Relaxed structures: CoTeBr

Sheets with different numbers of (001) layers were taken from layered CoTeBr, stacked as in the bulk. Indices refer to the conventional cell of the ordered crystal (Pmmn). Each sheet stands free in vacuum, and its atoms and in-plane lattice relaxed.

A sheet of CoTeBr (Pmmn), 1 layer, spin-polarized, relaxed in r2SCAN+rVV10:
6
Lattice="3.604 0 0 0 5.1005 0 0 0 18.5602" pbc="T T F"
Br 0 2.55 6.501
Co 1.802 2.55 8.136
Te 1.802 0 8.692
Te 0 2.55 9.868
Co 0 0 10.424
Br 1.802 0 12.059

A sheet of CoTeBr (Pmmn), 1 layer, spin-polarized, relaxed in rVV10:
6
Lattice="3.6762 0 0 0 5.1823 0 0 0 18.5602" pbc="T T F"
Br 0 2.591 6.462
Co 1.838 2.591 8.122
Te 1.838 0 8.689
Te 0 2.591 9.871
Co 0 0 10.438
Br 1.838 0 12.098

A sheet of CoTeBr (Pmmn), 2 layers, spin-polarized, relaxed in r2SCAN+rVV10:
12
Lattice="3.6083 0 0 0 5.1144 0 0 0 26.0143" pbc="T T F"
Br 0 2.557 6.476
Co 1.804 2.557 8.109
Te 1.804 0 8.65
Te 0 2.557 9.842
Co 0 0 10.38
Br 1.804 0 12.002
Br 0 2.557 14.012
Co 1.804 2.557 15.634
Te 1.804 0 16.172
Te 0 2.557 17.365
Co 0 0 17.905
Br 1.804 0 19.539

A sheet of CoTeBr (Pmmn), 2 layers, spin-polarized, relaxed in rVV10:
12
Lattice="3.6808 0 0 0 5.1975 0 0 0 26.0143" pbc="T T F"
Br 0 2.599 6.451
Co 1.84 2.599 8.108
Te 1.84 0 8.66
Te 0 2.599 9.86
Co 0 0 10.406
Br 1.84 0 12.053
Br 0 2.599 13.962
Co 1.84 2.599 15.608
Te 1.84 0 16.154
Te 0 2.599 17.355
Co 0 0 17.906
Br 1.84 0 19.563
